Relaxed surfaces of BiIrO4 (P21/c)

Miller indices refer to the conventional cell with roughly a = 7.6 Å, b = 5.5 Å, c = 7.5 Å, beta = 99.4°. A slab's termination, or an adsorbate's site, needn't be the most stable one. Unless it was free, the lattice is the bulk crystal's, which may come from another functional.

A (100) slab with C added as an adsorbate (4 Bi, 1 C, 4 Ir and 16 O atoms, net moment 1.4 μB), relaxed in RPBE with the first 12 atoms held:
25
Lattice="5.5646 0 0 0 7.5675 0 0 0 20.2982" pbc="T T F"
O 3.06 1.191 5.995
O 5.287 4.975 5.995
Bi 1.322 2.526 6.47
Bi 1.46 6.31 6.47
O 0.132 0.571 6.686
O 2.65 4.355 6.686
Ir 4.052 1.024 7.641
Ir 4.295 4.808 7.641
O 4.844 2.89 7.675
O 3.503 6.673 7.675
O 2.239 1.712 8.384
O 0.543 5.496 8.384
O 3.223 4.599 9.227
O 5.141 0.661 9.464
Ir 1.575 5.136 10.05
Ir 1.341 1.42 10.154
O 0.643 3.308 10.256
O 2.179 7.096 10.287
O 3.023 2.21 11.173
O 0.044 5.563 11.287
Bi 4.328 7.348 11.278
C 3.351 3.324 11.702
O 2.685 4.42 11.801
O 0.378 1.296 11.965
Bi 0.007 3.47 12.387

A (100) slab with N added as an adsorbate (4 Bi, 4 Ir, 1 N and 16 O atoms, net moment 0.6 μB), relaxed in RPBE with the first 12 atoms held:
25
Lattice="5.5646 0 0 0 7.5675 0 0 0 20.2982" pbc="T T F"
O 3.06 1.191 5.995
O 5.287 4.975 5.995
Bi 1.322 2.526 6.47
Bi 1.46 6.31 6.47
O 0.132 0.571 6.686
O 2.65 4.355 6.686
Ir 4.052 1.024 7.641
Ir 4.295 4.808 7.641
O 4.844 2.89 7.675
O 3.503 6.673 7.675
O 2.239 1.712 8.384
O 0.543 5.496 8.384
O 5.021 0.787 9.424
O 3.318 4.558 9.444
O 0.647 3.381 10.027
Ir 1.267 1.475 10.137
Ir 1.495 5.274 10.168
O 2.081 7.209 10.167
O 2.89 1.972 11.128
O 5.36 5.748 11.065
Bi 4.378 3.656 11.241
Bi 4.125 0.038 11.353
O 0.213 1.444 11.799
N 2.149 4.967 11.903
O 1.636 4.813 12.983

A (100) slab with O added as an adsorbate (4 Bi, 4 Ir and 17 O atoms, net moment 0.7 μB), relaxed in RPBE with the first 12 atoms held:
25
Lattice="5.5646 0 0 0 7.5675 0 0 0 20.2982" pbc="T T F"
O 3.06 1.191 5.995
O 5.287 4.975 5.995
Bi 1.322 2.526 6.47
Bi 1.46 6.31 6.47
O 0.132 0.571 6.686
O 2.65 4.355 6.686
Ir 4.052 1.024 7.641
Ir 4.295 4.808 7.641
O 4.844 2.89 7.675
O 3.503 6.673 7.675
O 2.239 1.712 8.384
O 0.543 5.496 8.384
O 5.023 0.785 9.419
O 3.274 4.558 9.469
O 0.679 3.372 10.021
Ir 1.432 5.259 10.134
Ir 1.269 1.47 10.162
O 2.042 7.172 10.255
O 5.289 5.71 10.949
O 2.882 1.94 11.139
Bi 4.363 3.662 11.278
Bi 4.12 7.55 11.393
O 0.256 1.411 11.803
O 1.863 4.985 12.03
O 3.14 5.253 12.512

A (100) slab with H added as an adsorbate (16 Bi, 1 H, 16 Ir and 64 O atoms, net moment 3.8 μB), relaxed in RPBE with the first 48 atoms held:
97
Lattice="5.5649 7.5674 0 -5.5649 7.5674 0 0 0 27.917" pbc="T T F"
O -0.292 4.962 6.002
O -2.49 8.746 6.002
O 3.075 8.746 6.002
O -0.292 12.53 6.002
Bi 1.329 2.493 6.47
Bi -4.111 6.276 6.47
Bi 1.454 6.276 6.47
Bi 1.329 10.06 6.47
O 0.138 0.541 6.668
O -2.92 4.325 6.668
O 2.645 4.325 6.668
O 0.138 8.109 6.668
Ir -1.29 4.779 7.645
Ir -1.492 8.562 7.645
Ir 4.073 8.562 7.645
Ir -1.29 12.346 7.645
O -0.72 2.866 7.676
O -2.062 6.65 7.676
O 3.503 6.65 7.676
O -0.72 10.433 7.676
O 0.53 5.464 8.388
O -3.312 9.248 8.388
O 2.253 9.248 8.388
O 0.53 13.032 8.388
O -0.515 0.778 9.38
O -2.268 4.562 9.38
O 3.297 4.562 9.38
O -0.515 8.346 9.38
O 0.761 3.306 10.136
Ir 1.507 5.172 10.131
O -3.543 7.09 10.136
O 2.022 7.09 10.136
Ir -4.29 8.956 10.131
Ir 1.275 8.956 10.131
O 0.761 10.874 10.136
Ir 1.507 12.74 10.131
O -0.068 5.563 11.21
O -2.714 9.347 11.21
O 2.85 9.347 11.21
O -0.068 13.131 11.21
Bi -1.252 3.599 11.414
Bi -1.531 7.383 11.414
Bi 4.034 7.383 11.414
Bi -1.252 11.166 11.414
O 0.241 1.238 11.824
O -3.023 5.022 11.824
O 2.542 5.022 11.824
O 0.241 8.805 11.824
O -0.247 3.764 13.592
O -2.554 7.548 13.594
O 3.01 7.532 13.605
O -0.279 11.326 13.611
Bi 1.53 5.193 13.991
Bi -4.328 8.962 14.011
Bi 1.234 8.961 14.014
Bi 1.508 12.743 13.991
O 0.054 6.997 14.206
O -2.889 10.785 14.25
O 2.702 10.78 14.195
O 0.057 14.563 14.221
O -0.776 1.691 15.286
Ir -1.291 3.61 15.276
O -2.047 5.473 15.276
O 3.52 5.475 15.321
Ir -1.526 7.385 15.285
Ir 4.045 7.387 15.3
O -0.784 9.252 15.296
Ir -1.302 11.175 15.317
O 0.506 4.236 16.028
O -3.309 8.01 16.038
O 2.249 7.988 16.048
O 0.502 11.796 16.037
O -2.284 3.323 17.015
O -0.54 7.059 17.025
O 5.024 7.12 17.058
O -2.264 10.888 17.081
O 0.712 2.127 17.722
Ir 1.448 3.995 17.736
O 0.697 9.688 17.715
O -3.526 5.93 17.762
O 2.036 5.897 17.819
Ir 1.274 7.741 17.772
Ir -4.275 7.799 17.778
Ir 1.468 11.587 17.762
O -0.167 12.01 18.749
O -0.15 4.438 18.776
O -2.644 8.238 18.762
O 2.882 8.224 18.775
Bi -1.39 2.49 18.902
Bi -1.474 6.269 18.946
Bi -1.197 9.957 18.932
Bi 4.163 6.331 18.994
O -5.271 7.656 19.449
O 0.212 7.664 19.416
O 2.462 11.377 19.415
O 2.453 3.802 19.531
H 1.819 3.475 20.193

A (100) slab (8 Bi, 8 Ir and 32 O atoms), relaxed in r2SCAN:
48
Lattice="5.4655 0 0 0 7.4547 0 0 0 27.633" pbc="T T F"
O 3.04 1.153 7.262
O 5.159 4.881 7.262
Bi 1.271 2.461 7.674
Bi 1.463 6.188 7.674
O 0.163 0.499 7.973
O 2.57 4.226 7.973
Ir 3.991 0.973 8.882
O 4.811 2.811 8.912
Ir 4.208 4.701 8.882
O 3.388 6.538 8.913
O 2.198 1.685 9.585
O 0.536 5.412 9.585
O 4.929 0.755 10.589
O 3.27 4.482 10.589
Ir 1.251 1.4 11.304
O 0.728 3.287 11.303
Ir 1.483 5.127 11.304
O 2.005 7.014 11.303
O 2.8 1.782 12.38
O 5.399 5.509 12.38
Bi 4.244 3.544 12.556
Bi 3.955 7.272 12.556
O 0.216 1.254 12.967
O 2.517 4.981 12.967
O 5.25 3.722 14.666
O 2.949 7.449 14.666
Bi 1.222 1.431 15.077
Bi 1.511 5.159 15.077
O 2.667 3.194 15.253
O 0.067 6.921 15.253
O 4.738 1.689 16.33
Ir 4.216 3.576 16.329
O 3.461 5.416 16.33
Ir 3.984 7.303 16.329
O 2.196 0.494 17.044
O 0.537 4.221 17.044
O 3.269 3.291 18.048
O 4.93 7.018 18.048
O 0.655 2.165 18.721
O 2.079 5.893 18.721
Ir 1.258 0.275 18.751
Ir 1.475 4.003 18.751
O 2.896 0.75 19.66
O 5.303 4.477 19.66
Bi 4.196 2.515 19.959
Bi 4.003 6.242 19.959
O 0.307 0.095 20.371
O 2.426 3.822 20.371
